Relaxed structures: Fm-3m TiN(100) on P-3m1 CaMg2As2(0001)

9 cells of TiN(100) on 5 of CaMg2As2(0001), with [001] along [11-20]; the film is strained by +2.4% and −1.4% in the plane and +0.1% along its normal. The learned potential PET-MAD placed the film on the substrate, for up to three pairs of terminations. DFT then relaxed up to 6 Å on each side of the interface, with the rest of the substrate held and the rest of the film rigid, and the same atoms of each slab alone.

The interface (30 As, 15 Ca, 30 Mg, 54 N and 54 Ti atoms), relaxed in r2SCAN+rVV10:
183
Lattice="4.3354 0 0 -2.1677 18.773 0 0 0 46.08" pbc="T T F"
Mg 2.165 1.256 6.948
Mg -0.003 5.011 6.948
Mg 2.165 8.765 6.948
Mg -0.003 12.52 6.948
Mg 2.165 16.274 6.948
As -0.002 2.506 7.567
As 2.166 6.261 7.567
As -0.002 10.015 7.567
As 2.166 13.77 7.567
As -0.002 17.525 7.567
Ca 0.003 0.004 9.402
Ca 2.171 3.759 9.402
Ca 0.004 7.513 9.402
Ca 2.171 11.268 9.402
Ca 0.003 15.023 9.402
As 2.168 1.251 11.149
As 0 5.006 11.149
As 2.168 8.76 11.149
As 0 12.515 11.149
As 2.168 16.269 11.149
Mg 0 2.503 11.968
Mg 2.168 6.258 11.968
Mg 0 10.012 11.968
Mg 2.168 13.767 11.968
Mg 0 17.521 11.968
Mg 2.168 1.252 13.87
Mg 0 5.006 13.87
Mg 2.168 8.761 13.87
Mg 0 12.515 13.87
Mg 2.168 16.27 13.87
As 0 2.503 14.688
As 2.168 6.258 14.688
As 0 10.012 14.688
As 2.168 13.767 14.688
As 0 17.521 14.688
Ca 0 0 16.468
Ca 2.168 3.755 16.468
Ca 0 7.509 16.468
Ca 2.168 11.264 16.468
Ca 0 15.018 16.468
As 2.168 1.252 18.248
As 0 5.006 18.248
As 2.168 8.761 18.248
As 0 12.515 18.248
As 2.168 16.27 18.248
Mg 0 2.503 19.067
Mg 2.168 6.258 19.067
Mg 0 10.012 19.067
Mg 2.168 13.767 19.067
Mg 0 17.521 19.067
Mg 2.168 1.252 20.969
Mg 0 5.006 20.969
Mg 2.168 8.761 20.969
Mg 0 12.515 20.969
Mg 2.168 16.27 20.969
As 0 2.507 21.767
As 2.168 6.255 21.773
As 0 10.013 21.825
As 2.168 13.768 21.763
As 0 17.524 21.82
Ca 2.169 3.734 23.532
Ca 2.168 11.327 23.529
Ca 0 14.966 23.538
Ca 0 0.092 23.551
Ca 0 7.447 23.574
As 0.002 5.013 25.266
As 0.002 12.567 25.313
As 2.169 1.306 25.38
As 2.168 16.18 25.399
As 2.167 8.595 25.494
Mg 0 10.035 25.796
Mg 0 17.484 25.772
Mg 0.002 2.654 26.18
Mg 2.17 5.958 26.21
Mg 2.17 13.704 26.217
N 0.006 3.13 28.384
N 2.173 5.326 28.368
N 2.174 13.618 28.388
Ti 0.005 5.313 28.529
N 0.006 7.4 28.547
N 0.006 15.736 28.513
Ti 2.173 15.802 28.549
N 2.174 1.088 28.649
Ti 2.174 3.116 28.628
Ti 2.174 7.495 28.648
N 2.174 9.488 28.642
N 0.007 11.501 28.559
Ti 0.006 13.586 28.589
N 2.174 17.821 28.574
Ti 0.007 1.046 28.725
Ti 2.175 11.489 28.691
Ti 0.007 9.444 28.755
Ti 0.006 17.83 28.755
Ti 0.006 3.227 30.635
N 2.174 3.208 30.614
N 0.006 5.283 30.585
Ti 2.174 5.29 30.592
N 0.006 13.63 30.611
Ti 2.174 13.656 30.624
N 2.174 15.709 30.613
N 0.007 1.113 30.683
Ti 2.174 1.13 30.733
Ti 0.007 7.329 30.682
N 2.174 7.366 30.652
N 0.006 9.456 30.699
Ti 2.174 9.455 30.741
Ti 0.006 11.566 30.696
N 2.175 11.552 30.659
Ti 0.006 15.684 30.654
N 0.007 17.792 30.691
Ti 2.175 17.765 30.724
Ti 2.175 3.204 32.72
Ti 0.007 5.279 32.711
Ti 2.175 7.366 32.74
Ti 2.175 11.55 32.747
Ti 0.007 13.628 32.727
Ti 2.175 15.709 32.732
Ti 0.008 1.118 32.757
N 2.175 1.115 32.814
N 0.007 3.203 32.763
N 2.175 5.283 32.752
N 0.007 7.367 32.789
Ti 0.007 9.454 32.768
N 2.175 9.457 32.818
N 0.007 11.545 32.795
N 2.174 13.63 32.762
N 0.008 15.711 32.778
Ti 0.006 17.798 32.763
N 2.174 17.799 32.808
N 0.009 1.113 34.856
Ti 2.174 1.113 34.885
Ti 0.006 3.199 34.885
N 2.177 3.199 34.856
N 0.009 5.284 34.856
Ti 2.174 5.285 34.885
Ti 0.006 7.371 34.885
N 2.177 7.37 34.856
N 0.009 9.456 34.856
Ti 2.174 9.457 34.885
Ti 0.006 11.543 34.885
N 2.177 11.542 34.856
N 0.009 13.628 34.856
Ti 2.174 13.629 34.885
Ti 0.006 15.715 34.885
N 2.177 15.714 34.856
N 0.009 17.8 34.856
Ti 2.174 17.801 34.885
Ti 0.008 1.111 36.962
N 2.177 1.111 36.983
N 0.009 3.197 36.983
Ti 2.176 3.197 36.962
Ti 0.008 5.283 36.962
N 2.177 5.283 36.983
N 0.009 7.369 36.983
Ti 2.176 7.369 36.962
Ti 0.008 9.455 36.962
N 2.177 9.455 36.983
N 0.009 11.54 36.983
Ti 2.176 11.541 36.962
Ti 0.008 13.626 36.962
N 2.177 13.626 36.983
N 0.009 15.712 36.983
Ti 2.176 15.712 36.962
Ti 0.008 17.798 36.962
N 2.177 17.798 36.983
Ti 2.178 1.111 38.959
Ti 0.01 3.197 38.959
Ti 2.178 5.282 38.959
Ti 0.01 7.368 38.959
Ti 2.178 9.454 38.959
Ti 0.01 11.54 38.959
Ti 2.178 13.626 38.959
Ti 0.01 15.712 38.959
Ti 2.178 17.798 38.959
N 0.011 1.113 39.138
N 2.179 3.199 39.138
N 0.011 5.284 39.138
N 2.179 7.37 39.138
N 0.011 9.456 39.138
N 2.179 11.542 39.138
N 0.011 13.628 39.138
N 2.179 15.714 39.138
N 0.011 17.8 39.138

The strained slab of Fm-3m TiN(100) alone (54 N and 54 Ti atoms), relaxed in r2SCAN+rVV10:
108
Lattice="4.3354 0 0 -2.1677 18.773 0 0 0 24" pbc="T T F"
N 2.177 1.118 6.694
N 0.009 3.204 6.694
N 2.177 5.29 6.694
N 0.009 7.376 6.694
N 2.177 9.462 6.694
N 0.009 11.548 6.694
N 2.177 13.633 6.694
N 0.009 15.719 6.694
N 2.177 17.805 6.694
Ti 0.009 1.118 6.861
Ti 2.177 3.204 6.861
Ti 0.009 5.29 6.861
Ti 2.177 7.376 6.861
Ti 0.009 9.462 6.861
Ti 2.177 11.548 6.861
Ti 0.009 13.634 6.861
Ti 2.177 15.719 6.861
Ti 0.009 17.805 6.861
N 0.01 1.118 8.831
N 2.177 3.204 8.831
N 0.01 5.29 8.831
N 2.177 7.376 8.831
N 0.01 9.462 8.831
N 2.177 11.548 8.831
N 0.009 13.634 8.831
N 2.177 15.72 8.831
N 0.009 17.805 8.831
Ti 2.177 1.118 8.876
Ti 0.009 3.204 8.876
Ti 2.177 5.29 8.876
Ti 0.009 7.376 8.876
Ti 2.177 9.462 8.876
Ti 0.01 11.548 8.876
Ti 2.177 13.634 8.876
Ti 0.009 15.72 8.876
Ti 2.177 17.805 8.876
Ti 0.009 1.118 10.925
Ti 2.177 3.204 10.925
Ti 0.01 5.29 10.925
Ti 2.178 7.376 10.925
Ti 0.009 9.462 10.925
Ti 2.177 11.548 10.925
Ti 0.01 13.634 10.925
Ti 2.178 15.72 10.925
Ti 0.01 17.805 10.925
N 2.177 1.118 10.977
N 0.01 3.204 10.977
N 2.177 5.29 10.977
N 0.01 7.376 10.977
N 2.177 9.462 10.977
N 0.009 11.548 10.977
N 2.177 13.634 10.977
N 0.01 15.72 10.977
N 2.177 17.805 10.977
N 0.011 1.118 13.043
N 2.179 3.204 13.043
N 0.011 5.29 13.043
N 2.179 7.376 13.043
N 0.011 9.462 13.043
N 2.179 11.548 13.043
N 0.011 13.634 13.043
N 2.179 15.72 13.043
N 0.011 17.805 13.043
Ti 2.176 1.119 13.072
Ti 0.008 3.205 13.072
Ti 2.176 5.291 13.072
Ti 0.008 7.377 13.072
Ti 2.176 9.463 13.072
Ti 0.008 11.549 13.072
Ti 2.176 13.634 13.072
Ti 0.008 15.72 13.072
Ti 2.176 17.806 13.072
Ti 0.01 1.117 15.149
Ti 2.178 3.203 15.149
Ti 0.01 5.289 15.149
Ti 2.178 7.375 15.149
Ti 0.01 9.46 15.149
Ti 2.178 11.546 15.149
Ti 0.01 13.632 15.149
Ti 2.178 15.718 15.149
Ti 0.01 17.804 15.149
N 2.179 1.117 15.17
N 0.011 3.203 15.17
N 2.179 5.288 15.17
N 0.011 7.374 15.17
N 2.179 9.46 15.17
N 0.012 11.546 15.17
N 2.179 13.632 15.17
N 0.012 15.718 15.17
N 2.179 17.804 15.17
Ti 2.18 1.116 17.146
Ti 0.012 3.202 17.146
Ti 2.18 5.288 17.146
Ti 0.013 7.374 17.146
Ti 2.18 9.46 17.146
Ti 0.013 11.546 17.146
Ti 2.18 13.632 17.146
Ti 0.013 15.717 17.146
Ti 2.18 17.803 17.146
N 0.013 1.118 17.325
N 2.181 3.204 17.325
N 0.013 5.29 17.325
N 2.181 7.376 17.325
N 0.013 9.462 17.325
N 2.181 11.548 17.325
N 0.013 13.634 17.325
N 2.181 15.72 17.325
N 0.013 17.805 17.325
